Relaxed surfaces of AsBi3S3Te3 (P1)

Miller indices refer to the conventional cell with roughly a = 10.2 Å, b = 4.1 Å, c = 7.2 Å, alpha = 90.0°, beta = 95.3°, gamma = 78.2°. A slab's termination, or an adsorbate's site, needn't be the most stable one. Unless it was free, the lattice is the bulk crystal's, which may come from another functional.

A (100) slab (2 As, 6 Bi, 6 S and 6 Te atoms), relaxed in r2SCAN+rVV10 with the first 8 atoms held:
20
Lattice="4.239 0 0 0.0849 7.1357 0 0 0 31.2977" pbc="T T F"
Bi 2.01 1.104 12.35
Bi 4.134 4.671 12.38
Te 4.049 2.257 14.176
Te 2.027 5.79 14.184
Te 4.188 6.988 17.114
S 1.778 3.735 17.472
Bi 1.906 1.363 18.792
As 0.337 4.857 18.781
Te 2.108 1.003 7.224
S 4.01 4.899 7.611
Bi 4.136 2.511 8.902
As 2.564 6.022 8.897
S 4.028 7.063 10.502
S 2.066 3.44 10.68
S 1.801 5.885 20.371
S 4.061 2.285 20.578
Bi 4.089 7.059 22.202
Bi 1.892 3.492 22.301
Te 1.807 1.048 24.033
Te 4.023 4.642 24.097
